Relaxed structures: R-3 CaPdF6(10-11) on C2/m Lu2Si2O7(110)

2 cells of CaPdF6(10-11) on 2 of Lu2Si2O7(110), with [01-1-1] along [1-10]; the film is strained by +2.8% and −3.5% in the plane and +0.6% along its normal. The learned potential PET-MAD placed the film on the substrate, for up to three pairs of terminations. DFT then relaxed up to 6 Å on each side of the interface, with the rest of the substrate held and the rest of the film rigid, and the same atoms of each slab alone.

The interface (10 Ca, 60 F, 16 Lu, 56 O, 10 Pd and 16 Si atoms), relaxed in r2SCAN+rVV10:
168
Lattice="-0.7044 5.4596 0 -9.3987 0 0 0 0 56" pbc="T T F"
O -5.091 2.679 7.363
O -0.392 2.679 7.363
O -6.642 0.365 7.618
O -1.942 0.365 7.618
Lu -8.296 3.997 8.019
Lu -3.597 3.997 8.019
Si -5.934 1.651 8.277
Si -1.235 1.651 8.277
O -7.052 2.632 9.038
O -2.353 2.632 9.038
O -4.977 1.124 9.527
O -0.278 1.124 9.527
O -8.986 4.348 9.969
O -4.287 4.348 9.969
Si -9.159 0.084 10.661
Si -4.459 0.084 10.661
Lu -7.541 2.991 11.129
Lu -2.841 2.991 11.129
O -6.406 4.867 11.454
O -1.707 4.867 11.454
O -8.251 0.999 11.657
O -3.551 0.999 11.657
O -6.118 2.264 12.738
O -1.418 2.264 12.738
O -8.682 3.923 12.758
O -3.983 3.923 12.758
Lu -6.812 0.255 13.175
Lu -2.113 0.255 13.175
Si -5.19 3.274 13.624
Si -0.491 3.274 13.624
O -6.118 4.406 14.345
O -1.418 4.406 14.345
O -9.162 2.402 14.785
O -4.463 2.402 14.785
O -7.507 0.399 15.225
O -2.808 0.399 15.225
Si -8.434 1.531 15.947
Si -3.735 1.531 15.947
Lu -6.812 4.549 16.396
Lu -2.113 4.549 16.396
O -4.943 0.881 16.813
O -0.243 0.881 16.813
O -7.507 2.541 16.832
O -2.808 2.541 16.832
O -5.413 3.792 17.98
O -0.714 3.792 17.98
O -7.978 5.452 17.999
O -3.279 5.452 17.999
Lu -6.108 1.784 18.416
Lu -1.409 1.784 18.416
Si -9.185 4.802 18.865
Si -4.486 4.802 18.865
O -9.408 0.475 19.587
O -4.709 0.475 19.587
O -8.458 3.931 20.027
O -3.758 3.931 20.027
O -6.803 1.927 20.466
O -2.103 1.927 20.466
Si -7.73 3.06 21.188
Si -3.031 3.06 21.188
Lu -5.404 0.618 21.637
Lu -0.704 0.618 21.637
O -8.938 2.41 22.055
O -4.238 2.41 22.055
O -6.803 4.07 22.073
O -2.103 4.07 22.073
O -4.659 5.293 22.947
O -9.39 5.342 23.147
O -1.777 1.449 23.346
O -6.535 1.517 23.344
Lu -0.656 3.342 23.645
Lu -5.324 3.319 23.663
Si -3.056 0.691 23.988
Si -7.743 0.774 24.146
O -3.931 1.815 24.766
O -3.351 4.858 24.93
O -8.646 1.868 24.989
O -7.723 5.046 25.046
O -1.026 4.004 25.712
O -5.789 3.424 25.819
Si -6.899 4.502 26.348
Si -2.397 4.764 26.285
O -1.596 0.845 26.774
Lu -4.325 2.149 26.779
Lu -9.555 2.44 26.875
O -5.483 0.323 27.07
O -2.991 3.662 27.293
O -7.875 3.798 27.441
F -8.722 0.56 28.229
F -5.361 2.348 28.788
Ca -6.463 0.067 29.064
F -0.597 2.633 29.108
F -4.825 5.02 29.466
F -1.709 0.324 30.049
Pd -9.356 1.063 29.996
F -7.603 1.798 30.15
F -3.138 2.748 30.188
Pd -4.909 3.353 30.399
F -6.731 4.002 30.696
F -9.274 4.904 30.709
F -5.099 1.671 31.311
F -0.346 1.766 31.727
Ca -2.985 0.992 31.974
F -4.483 4.318 31.971
Ca -8.31 3.556 32.313
F -6.775 0.195 32.745
F -2.308 2.993 32.711
F -1.472 0.087 33.439
F -6.544 2.825 33.449
F -4.529 1.075 34.103
F -9.581 3.805 34.103
Pd -6.426 1.15 34.369
Pd -2.079 3.88 34.369
F -8.322 1.219 34.635
F -3.975 3.949 34.635
F -1.988 2.199 35.272
F -7.04 4.929 35.272
F -6.197 2.043 36.042
F -1.85 4.773 36.042
Ca -0.288 1.335 36.477
Ca -5.34 4.065 36.477
F -3.778 0.623 36.917
F -8.83 3.353 36.917
F -7.995 0.461 37.687
F -3.647 3.191 37.687
F -1.651 1.438 38.325
F -6.703 4.168 38.325
Pd -3.548 1.513 38.591
Pd -8.6 4.243 38.591
F -5.445 1.582 38.857
F -1.098 4.312 38.857
F -8.509 2.562 39.494
F -4.162 5.292 39.494
F -3.319 2.406 40.264
F -8.371 5.136 40.264
Ca -6.809 1.698 40.699
Ca -2.462 4.428 40.699
F -0.9 0.986 41.139
F -5.952 3.716 41.139
F -5.117 0.825 41.909
F -0.77 3.554 41.909
F -8.172 1.802 42.548
F -3.825 4.531 42.548
Pd -0.671 1.876 42.814
Pd -5.722 4.606 42.814
F -2.567 1.945 43.08
F -7.619 4.675 43.08
F -0.544 0.184 43.684
F -5.639 2.933 43.745
F -4.753 0.148 44.432
F -9.674 2.667 44.491
Ca -3.841 2.248 44.889
Ca -9.166 4.716 45.128
F -2.165 3.908 45.315
F -7.579 1.318 45.464
F -2.431 0.941 45.942
F -7.078 4.005 46.103
F -4.513 4.092 46.422
F -5.286 1.712 46.732
Pd -2.764 4.761 46.906
Pd -7.17 2.303 47.036
F -0.961 5.326 47.122
F -8.954 2.811 47.267
F -2.491 3.144 47.82
Ca -5.842 5.218 47.824
F -7.22 0.674 48.042
F -2.963 0.059 48.453
F -6.631 3.283 48.617

The strained slab of R-3 CaPdF6(10-11) alone (10 Ca, 60 F and 10 Pd atoms), relaxed in r2SCAN+rVV10:
80
Lattice="-0.7044 5.4596 0 -9.3987 0 0 0 0 33.6" pbc="T T F"
F -5.491 2.498 6.795
F -8.454 0.21 6.95
F -4.894 5.099 7.371
F -9.61 2.6 7.55
Ca -6.278 0.547 7.55
F -3.171 2.964 8.134
F -1.747 0.433 8.245
Pd -4.952 3.472 8.372
Pd -9.347 0.998 8.483
F -6.828 4.062 8.668
F -7.596 1.671 8.954
F -5.037 1.763 9.291
F -9.709 4.826 9.461
F -4.537 4.456 9.941
F -0.562 1.866 10.058
Ca -2.938 1.053 10.248
Ca -8.284 3.518 10.501
F -2.446 3.094 10.901
F -6.664 0.161 10.954
F -6.484 2.828 11.633
F -1.473 0.121 11.699
F -4.503 1.088 12.305
F -9.555 3.817 12.305
Pd -6.4 1.162 12.572
Pd -2.053 3.892 12.572
F -8.297 1.231 12.838
F -3.95 3.961 12.838
F -1.963 2.212 13.475
F -7.014 4.941 13.475
F -6.171 2.055 14.244
F -1.824 4.785 14.244
Ca -0.263 1.347 14.679
Ca -5.314 4.077 14.679
F -3.752 0.635 15.12
F -8.804 3.365 15.12
F -7.969 0.474 15.889
F -3.622 3.204 15.889
F -1.626 1.451 16.528
F -6.677 4.181 16.528
Pd -3.522 1.525 16.794
Pd -8.574 4.255 16.794
F -5.419 1.594 17.06
F -1.072 4.324 17.06
F -8.484 2.575 17.697
F -4.137 5.304 17.697
F -3.294 2.418 18.467
F -8.345 5.148 18.467
Ca -6.784 1.71 18.902
Ca -2.436 4.44 18.902
F -0.875 0.998 19.342
F -5.926 3.728 19.342
F -5.091 0.837 20.112
F -0.744 3.567 20.112
F -8.147 1.814 20.75
F -3.8 4.544 20.75
Pd -0.645 1.888 21.016
Pd -5.696 4.618 21.016
F -2.541 1.958 21.282
F -7.593 4.687 21.282
F -0.518 0.196 21.886
F -5.613 2.946 21.948
F -4.727 0.16 22.635
F -9.649 2.679 22.693
Ca -3.815 2.26 23.092
Ca -9.14 4.728 23.331
F -2.139 3.921 23.517
F -7.553 1.33 23.667
F -2.405 0.953 24.145
F -7.053 4.018 24.306
F -4.487 4.104 24.625
F -5.26 1.724 24.935
Pd -2.738 4.773 25.108
Pd -7.144 2.315 25.239
F -0.935 5.338 25.324
F -8.928 2.823 25.469
F -2.465 3.157 26.023
Ca -5.816 5.23 26.027
F -7.194 0.686 26.245
F -2.937 0.071 26.655
F -6.605 3.296 26.82
